Relaxed surfaces of NaPN2 (I-42d)

Miller indices refer to the conventional cell with roughly a = 5.0 Å, c = 7.0 Å. A slab's termination, or an adsorbate's site, needn't be the most stable one. Unless it was free, the lattice is the bulk crystal's, which may come from another functional.

A (110) slab (12 N, 6 Na and 6 P atoms), relaxed in r2SCAN+rVV10:
24
Lattice="4.9328 0 0 -0.0403 4.9326 0 0 0 24.4332" pbc="T T F"
Na 4.712 2.331 7.322
N 4.006 4.757 7.317
P 2.797 0.078 8.146
N 2.043 1.506 8.315
N 2.108 3.995 9.215
Na 0.173 0.086 9.54
P 2.404 2.435 9.619
N 3.946 2.097 10.029
N 1.481 2.138 10.935
P 4.862 2.45 11.346
Na 2.472 0.023 11.374
N 4.539 4.004 11.752
N 4.559 1.538 12.681
Na 2.452 2.489 13.06
P 4.842 4.917 13.087
N 1.461 4.604 13.499
N 3.926 4.563 14.404
P 2.384 4.901 14.814
Na 0.153 2.552 14.893
N 2.128 1.529 15.218
N 2.023 3.972 16.118
P 2.777 2.545 16.288
N 4.027 2.291 17.116
Na 4.692 4.797 17.111

A (100) slab (20 N, 10 Na and 10 P atoms), relaxed in r2SCAN+rVV10:
40
Lattice="4.9529 0 0 0 6.9474 0 0 0 27.2022" pbc="T T F"
Na 4.746 6.276 6.864
N 2.053 6.416 7.445
N 3.802 4.433 7.972
Na 2.343 1.586 8.471
P 2.468 5.378 8.504
P 4.832 3.73 8.906
N 1.394 4.08 8.982
N 4.3 2.598 9.878
N 2.995 5.868 9.999
N 1.275 0.897 10.49
P 0.032 1.708 11.131
Na 2.466 3.544 11.074
Na 0.014 5.495 11.117
P 2.471 6.923 11.113
N 3.753 0.82 11.715
N 0.624 2.621 12.356
N 1.829 6.136 12.403
N 3.714 4.364 12.96
Na 0 0.044 13.601
Na 2.476 1.713 13.601
P 0 3.505 13.601
P 2.476 5.237 13.601
N 1.239 4.364 14.243
N 4.329 2.621 14.846
N 3.124 6.136 14.799
N 1.2 0.82 15.487
P 4.921 1.708 16.072
Na 2.487 3.544 16.128
Na 4.938 5.495 16.085
P 2.482 6.923 16.089
N 3.678 0.897 16.712
N 1.958 5.868 17.203
N 0.653 2.598 17.324
N 3.559 4.08 18.22
P 0.121 3.73 18.296
Na 2.609 1.586 18.731
P 2.484 5.378 18.698
N 1.151 4.433 19.23
N 2.9 6.416 19.757
Na 0.207 6.276 20.338

A (001) slab (12 N, 6 Na and 6 P atoms), relaxed in r2SCAN+rVV10:
24
Lattice="4.9529 0 0 0 4.9529 0 0 0 25.2411" pbc="T T F"
Na 4.185 4.632 7.039
N 3.763 2.007 7.167
P 2.878 2.339 8.363
N 3.036 3.803 9.015
N 1.926 1.348 9.21
P 2.481 0.022 10.004
Na 0.104 2.502 9.996
N 3.736 0.616 10.881
N 1.276 4.338 10.893
P 0.022 0.001 11.746
Na 2.5 2.47 11.786
N 0.643 1.238 12.621
N 4.354 3.715 12.621
Na 2.5 0.006 13.455
P 0.022 2.475 13.495
N 1.276 3.091 14.348
N 3.736 1.861 14.36
P 2.481 2.454 15.237
Na 0.104 4.928 15.245
N 1.926 1.129 16.031
N 3.036 3.627 16.226
P 2.878 0.138 16.878
N 3.763 0.469 18.074
Na 4.185 2.797 18.202

A (101) slab (12 N, 6 Na and 6 P atoms), relaxed in r2SCAN+rVV10 with the first 8 atoms held:
24
Lattice="4.9529 0 0 2.4764 4.2661 0 0 0 25.921" pbc="T T F"
Na 2.476 1.391 11.443
N 3.108 4.231 11.947
Na 4.953 2.805 12.451
N 3.715 1.027 13.449
P 2.476 4.219 13.459
N 1.845 2.794 13.964
N 1.238 0.294 14.478
P 2.476 1.368 14.468
Na 4.901 0.266 7.463
N 5.512 2.771 7.855
Na 2.452 1.551 8.505
P 4.975 2.839 9.349
N 3.712 3.932 9.416
N 4.308 1.436 9.979
P 7.416 4.265 10.415
N 6.184 3.19 10.461
Na 4.932 2.705 15.328
N 3.106 1.368 15.998
Na 2.431 4.135 16.507
P 2.502 1.265 17.504
N 6.252 2.365 17.584
N 4.295 4.103 17.874
P 4.845 2.671 18.247
N 3.778 1.534 18.48
